Relaxed crystal structures

PrBi2AuO4 (P4/mmm), relaxed in r2SCAN:
{"group": "P4/mmm", "cell": {"a": 3.939, "c": 9.14}, "sites": [["Pr", "1a", 0, 0, 0], ["Bi", "2h", 0.5, 0.5, 0.2826], ["Au", "1b", 0, 0, 0.5], ["O", "4i", 0, 0.5, 0.1633]]}

BiAlO3 (P4mm), relaxed in PBEsol:
{"group": "P4mm", "cell": {"a": 3.628, "c": 4.442}, "sites": [["Bi", "1a", 0, 0, 0], ["Al", "1b", 0.5, 0.5, 0.5598], ["O", "1b", 0.5, 0.5, 0.1586], ["O", "2c", 0.5, 0, 0.6712]]}

BiAlO3 (Amm2), relaxed in r2SCAN:
{"group": "Amm2", "cell": {"a": 3.722, "b": 5.407, "c": 5.551}, "sites": [["Bi", "2a", 0, 0, 0], ["Al", "2b", 0.5, 0, 0.565], ["O", "2a", 0, 0, 0.6021], ["O", "4e", 0.5, 0.2624, 0.3489]]}

BiSiO2N (P4mm), relaxed in r2SCAN:
{"group": "P4mm", "cell": {"a": 3.43, "c": 4.839}, "sites": [["Bi", "1a", 0, 0, 0], ["Si", "1b", 0.5, 0.5, 0.51], ["N", "1b", 0.5, 0.5, 0.1571], ["O", "2c", 0.5, 0, 0.6208]]}

BiBO3 (R3m), relaxed in r2SCAN:
{"group": "R3m", "cell": {"a": 5.16, "c": 8.036}, "sites": [["Bi", "3a", 0, 0, 0], ["B", "3a", 0, 0, 0.4955], ["O", "9b", 0.1532, -0.1532, 0.4823]]}

BiNbO4 (C2), relaxed in r2SCAN:
{"group": "C2", "cell": {"a": 6.073, "b": 5.625, "c": 6.73, "beta": 126.14}, "sites": [["Nb", "2a", 0, 0.04, 0], ["Bi", "2b", 0, 0.1692, 0.5], ["O", "4c", 0.2142, -0.0406, 0.3485], ["O", "4c", 0.7952, 0.2465, 0.0484]]}

BiNbO4 (I-4m2), relaxed in r2SCAN:
{"group": "I-4m2", "cell": {"a": 3.967, "c": 12.009}, "sites": [["Nb", "2a", 0, 0, 0], ["Bi", "2c", 0, 0.5, 0.25], ["O", "4e", 0, 0, 0.1666], ["O", "4f", 0, 0.5, 0.023]]}

BiAlO3 (Cm), relaxed in r2SCAN:
{"group": "Cm", "cell": {"a": 5.154, "b": 5.138, "c": 4.499, "beta": 91.88}, "sites": [["Bi", "2a", 0, 0, 0], ["Al", "2a", 0.4645, 0, 0.5617], ["O", "2a", 0.445, 0, 0.1674], ["O", "4b", 0.2117, 0.2479, 0.6727]]}

BiRhO3 (R3m), relaxed in r2SCAN:
{"group": "R3m", "cell": {"a": 5.703, "c": 6.994}, "sites": [["Bi", "3a", 0, 0, 0], ["Rh", "3a", 0, 0, 0.5696], ["O", "9b", 0.1811, -0.1811, 0.4374]]}

BiBeO2F (P4mm), relaxed in r2SCAN:
{"group": "P4mm", "cell": {"a": 3.641, "c": 4.439}, "sites": [["Bi", "1a", 0, 0, 0], ["Be", "1b", 0.5, 0.5, 0.609], ["F", "1b", 0.5, 0.5, 0.2608], ["O", "2c", 0.5, 0, 0.7231]]}
